Relaxed point defects in Cd3In3As2PSe3 (Pmm2)

Each is one defect in a periodic cell, named by the atoms that it adds and removes. Nearby atoms may have rearranged, and its site needn't be the most stable one. Unless it was free, the lattice is the bulk crystal's, which may come from another functional.

Cd in place of one Se atom (As8Cd13In12P4Se11, charge -1, atomic moments summing to 0.5 μB), relaxed in r2SCAN:
48
Lattice="-8.5795 0 6.0769 8.5795 0 6.0769 0 12.9679 0" pbc="T T T"
Cd 2.097 4.567 1.488
Se 2.1 8.874 1.5
Se -2.173 8.604 1.602
In 2.465 2.065 2.574
In -2.006 1.992 2.988
Cd 1.814 6.747 2.994
In -2.093 10.91 2.974
In 2.173 11.003 3.053
Cd -2.312 6.444 3.223
As 0.264 2.142 4.286
As -4.248 10.723 4.444
As -4.186 2.02 4.455
As 4.32 2.075 4.478
Se 4.083 6.476 4.537
As 0.021 10.845 4.533
As 4.324 10.828 4.53
Se -0.147 6.53 4.741
Se -4.416 6.248 4.841
Cd 0.082 4.148 5.931
Cd 4.195 4.22 5.946
In 0.062 0.092 5.966
Cd -4.326 8.628 6.001
Cd 4.293 8.669 6.016
In -4.226 12.848 5.984
Cd 8.343 4.417 6.132
Cd -0.007 8.78 6.128
In 4.33 12.965 6.065
Cd -4.123 3.852 6.283
P -6.362 12.838 7.413
P 2.168 0.019 7.498
P -2.085 0.055 7.452
P 6.499 12.936 7.476
Se -2.21 8.73 7.644
Se -1.948 4.25 7.701
Se 2.135 4.28 7.661
Se 6.223 4.291 7.698
Se 2.166 8.64 7.681
In -2.148 11.012 9.042
In 2.182 2.035 9.109
Cd -2.32 6.504 9.12
In 2.162 10.946 9.062
In -2.04 2.001 9.166
Cd 2.113 6.439 9.246
As -0.005 10.856 10.536
Se -0.149 6.55 10.63
As 0.087 2.229 10.696
In 0.059 0 12.097
Cd -0.069 8.759 12.096

Cd in place of one Se atom (As8Cd13In12P4Se11, charge -3, atomic moments summing to 0.5 μB), relaxed in r2SCAN:
48
Lattice="-8.5795 0 6.0769 8.5795 0 6.0769 0 12.9679 0" pbc="T T T"
Cd -0.021 4.211 0.015
Se -2.184 4.281 1.586
Se 2.154 8.733 1.64
Se 2.104 4.246 1.662
Cd -0.98 6.617 2.723
In -2.076 10.937 3.042
In 2.051 10.985 3.032
In 2.051 1.996 3.068
In -2.066 2.067 3.053
Cd 1.757 6.474 3.381
As -4.265 2.121 4.531
As 4.259 2.122 4.52
As -4.281 10.83 4.509
As 4.233 10.862 4.512
Se 4.251 6.469 4.557
As 0.004 10.634 4.632
As -0.004 2.319 4.668
Se -4.595 6.475 4.849
Cd -1.961 6.376 5.34
Cd 0.376 7.975 5.512
Cd 0.501 4.954 5.605
Cd 4.302 4.26 6.039
Cd 4.218 8.7 5.99
In -0.02 12.953 5.999
In 4.305 0.004 6.083
Cd -8.548 8.765 6.077
In -4.29 12.954 6.063
Cd -4.364 4.16 6.17
Cd -4.302 8.791 6.154
P -6.468 0.018 7.503
P -2.151 12.948 7.521
P 2.135 12.965 7.504
P 6.455 0.022 7.55
Se -2.071 4.247 7.595
Se -2.039 8.707 7.601
Se 2.095 8.693 7.631
Se 6.364 8.798 7.555
Se 2.181 4.253 7.704
In -2.189 2.037 9.068
In 2.157 2.001 9.114
Cd -2.184 6.477 9.114
Cd 2.054 6.499 9.139
In -2.188 10.9 9.089
In 2.151 10.934 9.076
As -0.025 2.134 10.576
As -0.005 10.847 10.572
Se -0.07 6.485 10.743
In -0.023 0.006 12.115

Cd in place of one P atom (As8Cd13In12P3Se12, charge +1), relaxed in r2SCAN:
48
Lattice="-8.5795 0 6.0769 8.5795 0 6.0769 0 12.9679 0" pbc="T T T"
Se 2.031 8.526 1.504
Se -2.038 4.351 1.564
In -2.004 2.042 2.886
In 2.543 2.279 2.937
In 1.765 10.687 2.941
Cd -2.12 6.556 3.078
In -2.329 10.97 3.097
Cd 2.145 6.485 3.201
As 0.221 2.061 4.288
As 4.078 10.908 4.292
As -4.136 2.336 4.383
As 4.496 2.23 4.619
Se -4.274 6.575 4.595
As -0.201 10.749 4.608
Se -0.02 6.464 4.676
Se 4.315 6.508 4.67
As -4.457 11.024 4.682
Cd 0.07 4.126 5.931
Cd 4.23 8.841 5.931
In 0.099 0.02 5.956
In -3.988 0.348 6.012
Cd -8.5 4.165 6.032
Cd -4.145 4.364 6.033
Cd 8.442 8.597 6.026
Cd -4.36 8.792 6.027
In 8.293 12.601 6.024
In 4.195 12.958 5.957
Cd 4.323 4.328 6.178
Cd -0.02 8.653 6.171
Cd -6.435 0.008 7.4
P 2.147 -0.001 7.489
P -1.977 0.054 7.499
P 6.267 12.912 7.5
Se -2.013 4.196 7.644
Se -6.316 4.446 7.582
Se -2.243 8.614 7.634
Se 6.311 8.767 7.644
Se 2.12 4.247 7.668
Se 2.176 8.719 7.666
In -2.279 10.921 8.958
In 2.22 1.983 9.104
Cd -2.161 6.41 9.15
In 2.073 10.983 9.104
In -1.958 1.996 9.182
Cd 2.146 6.482 9.157
As -0.151 10.624 10.453
Se -0.012 6.382 10.674
As 0.173 1.935 10.762

Cd in place of one P atom (As8Cd13In12P3Se12, charge +5), relaxed in r2SCAN:
48
Lattice="-8.5795 0 6.0769 8.5795 0 6.0769 0 12.9679 0" pbc="T T T"
Se -2.167 4.38 1.571
Se 2.148 8.658 1.59
Se -2.203 8.645 1.669
In -1.993 10.946 2.825
In -2.17 2.16 2.92
Cd 2.147 6.331 3.192
Cd -2.15 6.443 3.224
In 2.144 2.537 3.395
In 2.147 10.412 3.552
As -0.108 2.193 4.519
As 4.392 2.2 4.527
As -4.303 2.26 4.463
As -4.258 10.791 4.46
Se -4.34 6.468 4.636
As -0.117 10.854 4.611
As 4.415 10.855 4.606
Se 0.017 6.515 4.658
Se 4.272 6.524 4.664
In -3.746 0.093 5.657
In 0.071 0.085 6.025
In 4.213 0.083 6.022
Cd -6.426 10.661 5.967
Cd -4.23 4.292 6.093
Cd 0.008 4.298 6.089
Cd 4.276 4.309 6.093
Cd 8.523 4.3 6.107
Cd -4.054 8.595 6.052
Cd 8.349 8.605 6.052
Cd -0.002 8.689 6.101
Cd 4.301 8.701 6.106
P -2.051 0.064 7.508
P 2.142 0.079 7.472
P 6.335 0.069 7.503
Se -6.431 4.311 7.597
Se -2.129 4.381 7.644
Se 2.147 8.692 7.647
Se 2.14 4.294 7.652
Se -2.081 8.637 7.74
In -2.278 10.934 8.905
In 2.149 10.979 8.891
In -2.134 2.162 8.996
In 2.138 2.063 9.057
Cd 2.139 6.481 9.142
Cd -2.144 6.44 9.303
As 0 2.28 10.537
As -0.02 10.8 10.539
Se 0.044 6.474 10.719
In -0.544 0.105 11.728

Cd in place of one P atom (As8Cd13In12P3Se12, charge -1), relaxed in r2SCAN:
48
Lattice="-8.5795 0 6.0769 8.5795 0 6.0769 0 12.9679 0" pbc="T T T"
Se -2.111 4.268 1.585
Se -2.1 8.667 1.563
In 2.193 10.699 2.748
In 2.127 2.278 2.761
In -2.162 1.999 3.028
In -2.116 10.937 2.989
Cd -2.076 6.473 3.082
Cd 2.148 6.487 3.288
As 0.042 2.16 4.443
As 4.219 2.168 4.434
As 0.084 10.817 4.413
As 4.254 10.805 4.449
As -4.237 10.844 4.512
As -4.286 2.079 4.557
Se -4.262 6.468 4.556
Se -0.022 6.493 4.748
Se 4.323 6.479 4.739
In 4.179 0.007 5.942
In 0.112 12.965 5.944
Cd -4.297 4.239 5.992
Cd -4.275 8.707 5.982
Cd -0.018 4.181 6.078
Cd 4.318 4.173 6.087
Cd -0.009 8.813 6.072
Cd 4.314 8.782 6.08
In 8.33 0.024 6.156
In -4.031 12.92 6.155
Cd -6.437 0.013 7.382
P -1.921 0.002 7.507
P 2.146 -0.001 7.495
P 6.21 12.964 7.501
Se -2.185 4.301 7.638
Se -6.445 4.563 7.561
Se -6.423 8.41 7.558
Se -2.169 8.698 7.642
Se 2.145 4.236 7.675
Se 2.149 8.729 7.674
In -2.168 2.034 9.072
In 2.135 1.972 9.135
Cd -2.199 6.5 9.149
Cd 2.143 6.482 9.133
In -2.123 10.956 9.102
In 2.16 10.994 9.133
As -0.048 2.109 10.591
Se -0.027 6.485 10.641
As -0.002 10.875 10.622
Cd -0.013 4.24 12.066
Cd 0.009 8.722 12.063

Cd in place of one P atom (As8Cd13In12P3Se12, charge -3), relaxed in r2SCAN:
48
Lattice="-8.5795 0 6.0769 8.5795 0 6.0769 0 12.9679 0" pbc="T T T"
Se -2.014 4.336 1.57
Se 2.147 4.336 1.581
Se -1.997 8.598 1.571
Se 2.145 8.632 1.578
In -2.014 10.937 2.923
In -2.048 2.01 2.95
In 2.105 1.974 3.043
In 2.185 10.997 3.038
Cd 2.15 6.486 3.078
Cd -2.069 6.464 3.167
As -4.183 10.783 4.338
As -4.215 2.147 4.369
As -0.03 2.188 4.612
As 4.286 2.17 4.573
Se -4.293 6.478 4.596
As 0.007 10.79 4.576
As 4.319 10.778 4.611
Se 0.047 6.486 4.726
Se 4.247 6.48 4.729
In -4.251 12.929 5.892
Cd -4.375 4.185 5.972
Cd -4.368 8.771 5.981
In 4.309 0.003 6.069
Cd 4.384 4.214 6.125
Cd -0.09 8.747 6.129
In -0.01 12.96 6.067
Cd -0.088 4.245 6.153
Cd 4.384 8.723 6.154
Cd -6.42 0.004 7.367
P 6.457 -0.001 7.442
P -2.156 12.966 7.439
P 2.148 12.966 7.478
Se 2.154 4.287 7.632
Se -2.287 4.367 7.647
Se 2.141 8.677 7.635
Se -2.271 8.63 7.652
In -2.268 2.028 8.997
In -2.235 10.958 9.033
In 2.141 1.997 9.077
Cd 2.148 6.482 9.127
In 2.154 10.967 9.078
Cd -2.216 6.5 9.245
As -0.099 2.179 10.417
As -0.066 10.827 10.455
Se 0.007 6.487 10.671
In -0.02 0.043 11.983
Cd 0.091 8.78 12.046
Cd 0.085 4.193 12.055

Cd in place of one P atom (As8Cd13In12P3Se12, charge +4, atomic moments summing to 0.5 μB), relaxed in r2SCAN:
48
Lattice="-8.5795 0 6.0769 8.5795 0 6.0769 0 12.9679 0" pbc="T T T"
Se 2.146 8.634 1.528
Se -2.164 4.352 1.58
Se -2.208 8.674 1.61
In -2.168 2.115 2.925
In -2.09 10.932 2.912
Cd 2.145 6.422 3.149
Cd -2.147 6.486 3.166
In 2.144 10.651 3.264
In 2.149 2.534 3.379
As -4.301 2.216 4.472
As -0.097 2.166 4.519
As 4.39 2.177 4.531
As -4.317 10.747 4.505
As -0.069 10.845 4.544
As 4.356 10.852 4.543
Se -4.312 6.451 4.629
Se 0.009 6.496 4.64
Se 4.279 6.507 4.641
In -3.813 0.049 5.725
In 0.069 0.038 6.019
In 4.219 0.042 6.019
Cd -4.224 4.268 6.082
Cd 0.001 4.283 6.078
Cd 4.283 4.3 6.085
Cd 8.525 4.272 6.097
Cd -4.163 8.595 6.077
Cd 8.452 8.607 6.076
Cd 0.03 8.695 6.056
Cd 4.262 8.707 6.056
Cd -6.436 11.203 6.321
P -2.045 0.028 7.512
P 2.143 0.033 7.483
P 6.334 0.029 7.51
Se -6.428 4.326 7.598
Se -2.126 4.346 7.656
Se 2.139 4.28 7.652
Se -2.083 8.662 7.683
Se 2.146 8.673 7.651
In -2.121 2.114 9.009
In -2.202 10.923 8.983
In 2.151 10.944 8.952
In 2.14 2.037 9.052
Cd -2.144 6.479 9.244
Cd 2.138 6.469 9.171
As 0.012 2.223 10.559
As 0.025 10.748 10.566
Se 0.016 6.454 10.716
In -0.467 0.044 11.801

Cd in place of one P atom (As8Cd13In12P3Se12, charge -2, atomic moments summing to 0.5 μB), relaxed in r2SCAN:
48
Lattice="-8.5795 0 6.0769 8.5795 0 6.0769 0 12.9679 0" pbc="T T T"
Se 2.135 4.457 1.532
Se 2.157 8.512 1.531
Se -2.069 4.301 1.58
Se -2.045 8.632 1.566
In 2.114 2.139 2.883
In 2.201 10.828 2.884
In -2.117 2.004 2.994
In -2.065 10.938 2.952
Cd -2.075 6.468 3.123
Cd 2.149 6.484 3.198
As -4.206 10.808 4.425
As -4.258 2.108 4.47
As 0.005 2.177 4.521
As 4.247 2.17 4.499
As 0.051 10.806 4.489
As 4.294 10.79 4.531
Se -4.279 6.47 4.575
Se 0.009 6.49 4.741
Se 4.291 6.478 4.737
In 4.235 0.007 5.998
In 8.43 0.043 6.042
Cd -4.341 4.213 5.983
Cd -4.315 8.732 5.983
In -4.128 12.915 6.033
In 0.058 12.965 5.995
Cd -0.052 4.209 6.116
Cd 4.348 4.19 6.105
Cd -0.046 8.785 6.097
Cd 4.351 8.753 6.119
Cd -6.43 0.001 7.369
P -2.027 0 7.472
P 2.145 -0.001 7.486
P 6.319 0 7.472
Se -2.238 4.334 7.64
Se -2.214 8.665 7.646
Se 2.148 4.259 7.657
Se 2.146 8.707 7.656
In -2.219 2.032 9.032
In 2.132 1.981 9.111
Cd 2.144 6.483 9.127
In -2.167 10.957 9.068
In 2.16 10.984 9.11
Cd -2.204 6.5 9.194
As -0.079 2.148 10.505
As -0.029 10.858 10.544
Se -0.009 6.491 10.657
Cd 0.028 4.225 12.061
Cd 0.055 8.754 12.057

Cd in place of one As atom (As7Cd13In12P4Se12, charge +3), relaxed in r2SCAN:
48
Lattice="-8.5795 0 6.0769 8.5795 0 6.0769 0 12.9679 0" pbc="T T T"
Se 2.152 4.323 1.542
Se -2.14 4.334 1.553
Se -2.125 8.716 1.56
Se 2.123 8.713 1.564
In -2.407 1.986 2.812
In 2.397 1.988 2.818
In -2.196 10.949 2.993
In 2.187 10.948 2.998
Cd -2.249 6.577 3.085
Cd 2.26 6.567 3.079
Cd 0.001 3.547 3.576
As -0.005 10.811 4.428
As -4.317 2.136 4.54
As 4.315 2.109 4.529
Se 0.005 6.389 4.537
As -4.304 10.797 4.493
As 4.299 10.773 4.487
Se -4.325 6.544 4.648
Se 4.329 6.509 4.652
Cd -4.25 4.305 5.957
Cd 4.257 4.265 5.966
Cd 0.001 8.711 6.011
In -4.298 12.919 5.994
In 4.281 12.894 5.984
Cd 4.296 8.726 6.09
Cd -4.295 8.755 6.1
In -0.004 12.575 6.293
Cd 0.008 4.557 6.433
P -6.457 12.93 7.448
P 6.439 12.926 7.438
P -2.186 12.957 7.49
P 2.179 12.959 7.489
Se -2.122 8.666 7.615
Se 2.123 8.675 7.613
Se -2.224 4.26 7.686
Se 2.23 4.269 7.7
In -2.114 1.982 9.091
In 2.117 1.982 9.095
In -2.144 10.904 9.078
In 2.142 10.911 9.079
Cd -2.128 6.517 9.178
Cd 2.129 6.531 9.181
As 0 2.135 10.587
As -0.002 10.824 10.556
Se -0.001 6.508 10.705
Cd 0.002 4.269 12.04
Cd 0.003 8.745 12.105
In -0.006 12.953 12.06

Cd in place of one As atom (As7Cd13In12P4Se12, charge +5), relaxed in r2SCAN:
48
Lattice="-8.5795 0 6.0769 8.5795 0 6.0769 0 12.9679 0" pbc="T T T"
Se -2.227 4.272 1.588
Se 2.19 4.253 1.595
Se -2.096 8.698 1.558
Se 2.101 8.688 1.569
In -2.739 1.883 2.641
In 2.73 1.875 2.643
Cd -0.021 4.5 2.914
In -2.189 10.909 3.005
In 2.207 10.902 3.013
Cd -2.369 6.701 3.173
Cd 2.372 6.666 3.156
As 0.006 10.857 4.411
As -4.295 10.708 4.47
As 4.309 10.696 4.479
As 4.374 2.036 4.568
As -4.364 2.051 4.583
Se 0.002 6.447 4.624
Se -4.378 6.546 4.749
Se 4.368 6.525 4.75
Cd 4.041 4.235 5.83
Cd -4.063 4.264 5.839
In -4.259 12.789 5.977
In 4.266 12.783 5.976
Cd -0.002 8.888 6.101
Cd 4.279 8.749 6.181
Cd -4.285 8.773 6.182
In 0.002 12.56 6.322
Cd -0.009 4.807 6.67
P -6.429 12.835 7.412
P 6.436 12.847 7.41
P -2.185 12.918 7.499
P 2.192 12.93 7.496
Se -2.112 8.643 7.65
Se 2.108 8.655 7.652
Se -2.263 4.253 7.759
Se 2.249 4.261 7.756
In -2.08 1.937 9.082
In 2.097 1.946 9.086
In -2.128 10.884 9.101
In 2.142 10.898 9.098
Cd -2.149 6.525 9.228
Cd 2.143 6.534 9.221
As 0.007 2.059 10.585
As 0.008 10.795 10.564
Se -0.002 6.493 10.716
Cd -0.022 4.224 11.908
Cd 0.012 8.726 12.094
In 0.003 12.902 12.065

Cd in place of one As atom (As7Cd13In12P4Se12, charge -1), loosely relaxed in r2SCAN:
48
Lattice="-8.5795 0 6.0769 8.5795 0 6.0769 0 12.9679 0" pbc="T T T"
Se -2.128 4.258 1.517
Se -2.144 8.656 1.598
Se 2.094 8.742 1.601
In -1.978 1.826 2.842
In 2.054 2.316 2.798
In -2.162 10.977 2.976
In 2.078 11.072 2.978
Cd -2.086 6.418 3.069
Cd 2.136 6.506 3.087
As -4.151 2.043 4.408
As 4.186 2.141 4.415
As -4.282 10.8 4.512
As 4.189 10.765 4.495
As -0.045 11.013 4.539
Cd 0.043 2.213 4.571
Se -4.2 6.53 4.648
Se 4.277 6.476 4.633
Se 0.03 6.388 4.693
Cd -4.147 4.171 5.867
Cd -0.011 8.785 5.931
In 4.177 12.961 5.932
Cd 4.331 4.185 5.992
In -4.314 12.962 6.017
Cd -4.315 8.746 6.105
Cd 4.275 8.705 6.085
In -0.143 0.139 6.295
Cd 0.222 4.274 6.394
P 6.345 12.843 7.303
P -6.468 0.098 7.437
Se -6.311 4.507 7.396
P 2.131 12.911 7.522
Se 2.099 8.647 7.631
Se -2.126 8.66 7.628
P -2.287 12.882 7.619
Se -2.124 4.239 7.657
Se 2.375 4.296 7.84
In -2.181 1.971 9.15
Cd -2.18 6.462 9.142
In -2.206 10.866 9.148
In 2.167 10.898 9.078
In 2.208 1.932 9.151
Cd 2.193 6.537 9.266
As 0.003 10.778 10.544
As 0.011 2.111 10.557
Se -0.029 6.496 10.679
Cd -0.006 4.231 12.068
Cd -0.025 8.719 12.125
In -0.016 12.922 12.056

Cd in place of one As atom (As7Cd13In12P4Se12, charge -3), loosely relaxed in r2SCAN:
48
Lattice="-8.5795 0 6.0769 8.5795 0 6.0769 0 12.9679 0" pbc="T T T"
Se 2.152 8.635 1.543
Se -2.144 8.67 1.548
In 1.952 1.9 2.874
In -1.936 2.079 2.858
In 2.115 10.943 2.942
In -2.095 10.982 2.945
Cd 2.075 6.398 3.042
Cd -2.078 6.428 3.053
As -4.155 2.081 4.402
As 4.169 2.07 4.403
As -4.2 10.773 4.495
As 4.235 10.804 4.486
As 0.007 10.92 4.493
Cd 0.024 2.459 4.606
Se -4.179 6.48 4.677
Se 0.003 6.515 4.668
Se 4.161 6.522 4.676
Cd 4.128 4.161 5.929
In 4.238 0.001 6.005
In 0.056 0.196 6.013
Cd -4.201 4.136 5.976
Cd 0.014 8.796 5.951
In -4.182 12.957 5.973
Cd -4.225 8.719 6.088
Cd 4.237 8.762 6.092
Cd -0.085 4.346 6.361
P -6.366 12.866 7.332
Se 6.324 4.377 7.443
P 6.406 12.939 7.385
Se -6.371 4.298 7.512
P -2.118 12.925 7.512
P 2.17 12.901 7.551
Se -2.093 8.668 7.686
Se 2.106 8.667 7.692
Se 2.209 4.306 7.8
Se -2.292 4.336 7.865
In 2.204 10.929 9.13
In -2.186 10.951 9.092
In -2.187 1.948 9.151
In 2.201 1.952 9.153
Cd -2.227 6.542 9.308
Cd 2.242 6.494 9.259
As -0.004 10.792 10.539
As 0.007 2.102 10.57
Se 0.016 6.487 10.705
Cd 0.005 4.209 12.108
Cd 0.002 8.73 12.108
In 0.001 12.919 12.074

Cd in place of one As atom (As7Cd13In12P4Se12, charge +4, atomic moments summing to 0.5 μB), relaxed in r2SCAN:
48
Lattice="-8.5795 0 6.0769 8.5795 0 6.0769 0 12.9679 0" pbc="T T T"
Se -2.155 4.334 1.557
Se 2.113 4.304 1.581
Se -2.119 8.724 1.557
Se 2.12 8.712 1.562
In 2.574 1.945 2.723
In -2.514 1.971 2.767
In -2.189 10.944 3.002
In 2.199 10.931 3.01
Cd -2.3 6.623 3.093
Cd 2.3 6.614 3.099
Cd -0.027 3.844 3.32
As 0.002 10.807 4.424
Se -0.004 6.361 4.523
As -4.299 10.765 4.484
As 4.309 10.754 4.487
As -4.337 2.108 4.566
As 4.349 2.086 4.554
Se -4.339 6.54 4.686
Se 4.335 6.523 4.689
Cd -4.209 4.292 5.938
Cd 4.186 4.263 5.928
Cd -0.002 8.748 6.038
In -4.28 12.867 5.989
In 4.281 12.856 5.993
Cd 4.285 8.744 6.123
Cd -4.286 8.76 6.125
In 0.001 12.547 6.308
Cd -0.01 4.692 6.544
P -6.45 12.888 7.432
P 6.444 12.913 7.439
P -2.182 12.936 7.492
P 2.185 12.943 7.492
Se -2.118 8.652 7.626
Se 2.114 8.665 7.625
Se -2.25 4.256 7.724
Se 2.232 4.262 7.721
In -2.092 1.958 9.084
In 2.111 1.964 9.087
In -2.135 10.892 9.084
In 2.143 10.903 9.087
Cd -2.142 6.521 9.204
Cd 2.142 6.531 9.196
As 0.007 2.112 10.59
As 0.002 10.813 10.559
Se 0.002 6.515 10.7
Cd -0.018 4.27 11.98
Cd 0.004 8.741 12.105
In -0.007 12.932 12.058

Cd in place of one As atom (As7Cd13In12P4Se12, charge -2, atomic moments summing to 0.5 μB), relaxed in r2SCAN:
48
Lattice="-8.5795 0 6.0769 8.5795 0 6.0769 0 12.9679 0" pbc="T T T"
Se -2.124 8.676 1.579
Se 2.131 8.679 1.576
In -1.986 2.033 2.853
In 2.017 2.03 2.851
In -2.1 10.997 2.962
In 2.119 11.001 2.959
Cd -2.1 6.428 3.063
Cd 2.089 6.439 3.067
As -4.173 2.082 4.411
As 4.195 2.089 4.41
As -4.215 10.781 4.498
As 4.237 10.788 4.492
As 0.007 10.981 4.52
Cd 0.019 2.312 4.583
Se -4.22 6.497 4.649
Se -0.004 6.433 4.687
Se 4.204 6.515 4.655
Cd -4.228 4.161 5.942
Cd 4.197 4.175 5.933
Cd 0.002 8.79 5.92
In -4.222 12.958 5.976
In 4.243 12.963 5.979
Cd -4.267 8.724 6.088
Cd 4.276 8.745 6.097
In 0.008 0.173 6.194
Cd -0.017 4.287 6.395
P -6.387 12.933 7.359
P 6.402 12.93 7.369
Se -6.374 4.362 7.494
Se 6.356 4.354 7.483
Se -2.102 8.658 7.648
Se 2.106 8.668 7.649
P -2.179 12.902 7.555
P 2.194 12.904 7.556
Se -2.266 4.293 7.789
Se 2.244 4.29 7.779
In -2.182 10.905 9.106
In 2.202 10.911 9.115
In -2.178 1.946 9.155
In 2.199 1.95 9.156
Cd -2.207 6.515 9.241
Cd 2.2 6.515 9.223
As 0.007 10.79 10.539
As 0.009 2.108 10.563
Se -0.001 6.494 10.689
Cd -0.007 4.221 12.087
Cd 0.004 8.731 12.112
In 0.004 12.924 12.067

Cd in place of one In atom (As8Cd13In11P4Se12, charge -1), relaxed in r2SCAN:
48
Lattice="-8.5795 0 6.0769 8.5795 0 6.0769 0 12.9679 0" pbc="T T T"
Se 2.139 4.326 1.546
Se -2.128 4.279 1.589
Se -2.136 8.676 1.563
Se 2.142 8.678 1.578
Cd 2.147 1.985 2.931
In -2.116 2 3.038
In -2.123 10.956 2.984
In 2.146 10.978 2.97
Cd -2.122 6.478 3.104
Cd 2.137 6.46 3.091
As -4.293 2.132 4.49
As 0.032 2.135 4.486
As 4.261 2.136 4.486
As -4.276 10.824 4.472
As 0.011 10.841 4.498
As 4.28 10.842 4.499
Se -4.282 6.484 4.628
Se 0.005 6.475 4.667
Se 4.275 6.475 4.662
In -0.016 0.034 6.018
In 4.307 0.035 6.018
Cd -4.317 4.227 6.049
Cd -4.304 8.738 6.033
Cd 0 8.744 6.037
Cd 4.291 8.741 6.033
In -4.306 12.955 6.018
Cd -0.036 4.186 6.053
Cd 4.321 4.19 6.051
P -6.433 12.939 7.442
P -2.158 0 7.478
P 6.448 0.001 7.48
P 2.145 12.964 7.465
Se 2.143 4.28 7.643
Se -2.157 8.679 7.641
Se -2.17 4.278 7.666
Se 2.145 8.681 7.651
In -2.173 1.998 9.112
In 2.145 2.004 9.069
In -2.164 10.958 9.063
In 2.147 10.964 9.065
Cd -2.174 6.479 9.178
Cd 2.142 6.469 9.176
As -0.011 10.826 10.549
As 0.003 2.13 10.566
Se -0.016 6.485 10.703
Cd 0.017 4.227 12.121
Cd 0.014 8.739 12.107
In 0.018 12.956 12.097

In in place of one Se atom (As8Cd12In13P4Se11, charge +3), relaxed in r2SCAN:
48
Lattice="-8.5795 0 6.0769 8.5795 0 6.0769 0 12.9679 0" pbc="T T T"
Se -2.145 4.297 1.631
Se -2.141 8.737 1.561
In 0.697 4.384 2.581
In -2.207 1.904 2.965
In 2.172 10.922 2.954
In -2.153 10.963 3.018
Cd -2.27 6.623 3.076
In 2.209 1.591 3.219
Cd 2.227 7.072 3.475
As 0.026 10.823 4.444
As -4.313 2.071 4.493
As -0.03 2.134 4.482
As 4.364 2.128 4.502
As -4.304 10.828 4.468
As 4.295 10.819 4.462
Se -0.062 6.426 4.628
Se -4.336 6.525 4.675
Se 4.388 6.478 4.704
Cd -3.846 4.235 5.741
Cd 4.198 4.214 6.035
Cd -4.226 8.789 6.048
In -4.262 12.914 6.024
In 4.301 12.918 6.02
Cd 0.009 8.805 6.076
Cd 4.308 8.783 6.065
In 0.014 12.881 6.056
Cd 0.036 4.185 6.162
P -6.43 12.916 7.425
P -2.138 12.926 7.45
P 6.437 12.921 7.448
P 2.162 0.005 7.453
Se -6.426 8.707 7.575
Se -2.124 8.693 7.632
Se 2.154 8.678 7.626
Se -2.135 4.278 7.704
Se 2.165 4.298 7.698
In -2.115 1.942 9.016
In 2.151 2.003 9.037
In 2.152 10.954 9.036
Cd -2.112 6.544 9.14
In -2.126 10.944 9.079
Cd 2.134 6.523 9.172
As 0.015 2.041 10.541
As 0.024 10.825 10.538
Se 0.004 6.55 10.718
Cd -0.412 4.236 11.726
Cd -0.037 8.791 12.123
In -0.018 12.906 12.101

In in place of one Se atom (As8Cd12In13P4Se11, charge -1), relaxed in r2SCAN:
48
Lattice="-8.5795 0 6.0769 8.5795 0 6.0769 0 12.9679 0" pbc="T T T"
Cd -0.23 4.276 0.228
Se -2.13 8.659 1.572
In 2.19 1.929 2.664
Cd 2.074 6.733 2.917
In -2.127 1.991 3.026
In -2.101 10.947 2.966
Cd -2.174 6.472 3.128
In 2.152 10.967 3.058
As 0.115 2.076 4.379
As 4.222 2.055 4.414
As -4.254 10.816 4.44
As 0.003 10.831 4.538
As 4.301 10.813 4.535
As -4.252 2.173 4.558
Se 0.013 6.488 4.615
Se 4.19 6.482 4.581
Se -4.297 6.416 4.695
Cd 0.126 4.162 5.924
Cd 4.159 4.172 5.912
In 0.016 0.039 6.036
In 4.297 0.008 6.046
Cd -4.272 8.719 5.98
In -4.262 12.941 5.991
Cd 0.001 8.711 6.063
Cd 4.294 8.683 6.056
Cd -4.034 4.195 6.271
P -6.418 12.782 7.396
P -2.137 0.022 7.474
P 2.153 0.036 7.513
Se -6.451 8.869 7.531
P 6.455 12.966 7.472
In -6.415 4.413 7.582
Se -2.171 8.687 7.638
Se -1.856 4.264 7.712
Se 2.145 4.282 7.668
Se 6.136 4.267 7.705
Se 2.145 8.653 7.677
In -2.174 10.969 9.041
In -2.11 1.997 9.14
In 2.157 2.047 9.145
In 2.149 10.958 9.061
Cd -2.205 6.489 9.169
Cd 2.121 6.452 9.239
As -0.026 10.841 10.521
As 0.015 2.21 10.673
Se -0.075 6.439 10.724
Cd -0.043 8.724 12.041
In 0.008 12.96 12.076

In in place of one Se atom (As8Cd12In13P4Se11, charge -3), relaxed in r2SCAN:
48
Lattice="-8.5795 0 6.0769 8.5795 0 6.0769 0 12.9679 0" pbc="T T T"
Se -2.106 4.235 1.545
Se -2.057 8.7 1.576
Se 2.141 8.66 1.648
In 2.211 2.277 2.799
In 2.156 10.973 2.928
In -2.026 1.965 2.961
Cd -2.049 6.439 3.033
In -2.1 10.94 3.034
Cd 2.021 6.405 3.36
As -4.199 2.067 4.39
As 0.095 2.08 4.477
As 4.265 2.068 4.519
Se -4.227 6.499 4.505
As -4.291 10.799 4.48
As 0.045 10.833 4.522
As 4.258 10.828 4.529
Se 4.311 6.493 4.797
Se -0.154 6.52 4.882
Cd -4.345 4.16 5.942
In -0.019 0.013 6.039
Cd -8.495 8.699 6.021
Cd -4.396 8.674 6.002
In -4.316 12.959 6.003
Cd -0.023 4.127 6.07
Cd 4.325 4.152 6.076
Cd 4.353 8.755 6.1
In 4.328 12.96 6.064
Cd -0.06 8.809 6.151
P -6.42 0.028 7.489
In -6.42 4.629 7.509
P -2.177 12.929 7.47
P 2.147 12.945 7.471
P 6.507 12.902 7.467
Se -2.161 4.215 7.631
Se 2.148 4.245 7.655
Se -2.268 8.74 7.651
Se 2.155 8.683 7.652
In -2.181 1.97 9.084
In 2.154 1.98 9.089
Cd -2.354 6.451 9.058
In -2.181 10.972 9.116
In 2.152 10.953 9.056
Cd 2.125 6.443 9.189
As -0.024 2.131 10.536
Se -0.149 6.58 10.508
As 0.014 10.822 10.558
Cd 0.067 4.334 11.994
In 0.063 0.008 12.081
